Relaxed structures: Sb2GaP3

In Sb2GaP3, every Ga atom was replaced by Al, In or Tl. Each began in the structure of Sb2GaP3, and the atoms and the lattice relaxed within its symmetry.

Sb2GaP3 (P-6m2), unstable to distortion according to a learned potential, relaxed in PBEsol (VASP):
{"group": "P-6m2", "cell": {"a": 4.503, "c": 8.376}, "sites": [["Ga", "1f", "2/3", "1/3", 0.5], ["P", "1d", "1/3", "2/3", 0.5], ["P", "2i", "2/3", "1/3", 0.1904], ["Sb", "2h", "1/3", "2/3", 0.1806]]}

Sb2GaP3 (P-6m2), unstable to distortion according to a learned potential, relaxed in r2SCAN+rVV10 (VASP):
{"group": "P-6m2", "cell": {"a": 4.5, "c": 8.441}, "sites": [["Ga", "1f", "2/3", "1/3", 0.5], ["P", "1d", "1/3", "2/3", 0.5], ["P", "2i", "2/3", "1/3", 0.1948], ["Sb", "2h", "1/3", "2/3", 0.1801]]}

Sb2GaP3 (P-6m2), unstable to distortion according to a learned potential, relaxed in WC (SIESTA):
{"group": "P-6m2", "cell": {"a": 4.546, "c": 8.44}, "sites": [["Ga", "1f", "2/3", "1/3", 0.5], ["P", "1d", "1/3", "2/3", 0.5], ["P", "2i", "2/3", "1/3", 0.1885], ["Sb", "2h", "1/3", "2/3", 0.1799]]}

Sb2AlP3 (P-6m2), unstable to distortion according to a learned potential, relaxed in PBEsol (VASP):
{"group": "P-6m2", "cell": {"a": 4.481, "c": 8.452}, "sites": [["Al", "1f", "2/3", "1/3", 0.5], ["P", "1d", "1/3", "2/3", 0.5], ["P", "2i", "2/3", "1/3", 0.2003], ["Sb", "2h", "1/3", "2/3", 0.179]]}

Sb2AlP3 (P-6m2), unstable to distortion according to a learned potential, relaxed in WC (SIESTA):
{"group": "P-6m2", "cell": {"a": 4.516, "c": 8.524}, "sites": [["Al", "1f", "2/3", "1/3", 0.5], ["P", "1d", "1/3", "2/3", 0.5], ["P", "2i", "2/3", "1/3", 0.2004], ["Sb", "2h", "1/3", "2/3", 0.178]]}

Sb2InP3 (P-6m2), relaxed in PBEsol (VASP):
{"group": "P-6m2", "cell": {"a": 4.589, "c": 8.53}, "sites": [["In", "1f", "2/3", "1/3", 0.5], ["P", "1d", "1/3", "2/3", 0.5], ["P", "2i", "2/3", "1/3", 0.1773], ["Sb", "2h", "1/3", "2/3", 0.179]]}

Sb2InP3 (P-6m2), relaxed in WC (SIESTA):
{"group": "P-6m2", "cell": {"a": 4.629, "c": 8.595}, "sites": [["In", "1f", "2/3", "1/3", 0.5], ["P", "1d", "1/3", "2/3", 0.5], ["P", "2i", "2/3", "1/3", 0.1765], ["Sb", "2h", "1/3", "2/3", 0.1781]]}

Sb2TlP3 (P-6m2), unstable to distortion according to a learned potential, relaxed in r2SCAN+rVV10 (VASP):
{"group": "P-6m2", "cell": {"a": 4.708, "c": 8.662}, "sites": [["P", "1d", "1/3", "2/3", 0.5], ["P", "2i", "2/3", "1/3", 0.1261], ["Sb", "2h", "1/3", "2/3", 0.1792], ["Tl", "1f", "2/3", "1/3", 0.5]]}

Sb2TlP3 (P-6m2), unstable to distortion according to a learned potential, relaxed in WC (SIESTA):
{"group": "P-6m2", "cell": {"a": 4.724, "c": 8.707}, "sites": [["P", "1d", "1/3", "2/3", 0.5], ["P", "2i", "2/3", "1/3", 0.1287], ["Sb", "2h", "1/3", "2/3", 0.1802], ["Tl", "1f", "2/3", "1/3", 0.5]]}

Sb2AlP3 (P-6m2), held on the lattice of Sb2GaP3, relaxed in PBEsol (VASP):
{"group": "P-6m2", "cell": {"a": 4.503, "c": 8.376}, "sites": [["Al", "1f", "2/3", "1/3", 0.5], ["P", "1d", "1/3", "2/3", 0.5], ["P", "2i", "2/3", "1/3", 0.1977], ["Sb", "2h", "1/3", "2/3", 0.1793]]}

Sb2AlP3 (P-6m2), held on the lattice of Sb2GaP3, relaxed in WC (SIESTA):
{"group": "P-6m2", "cell": {"a": 4.546, "c": 8.44}, "sites": [["Al", "1f", "2/3", "1/3", 0.5], ["P", "1d", "1/3", "2/3", 0.5], ["P", "2i", "2/3", "1/3", 0.1972], ["Sb", "2h", "1/3", "2/3", 0.1785]]}
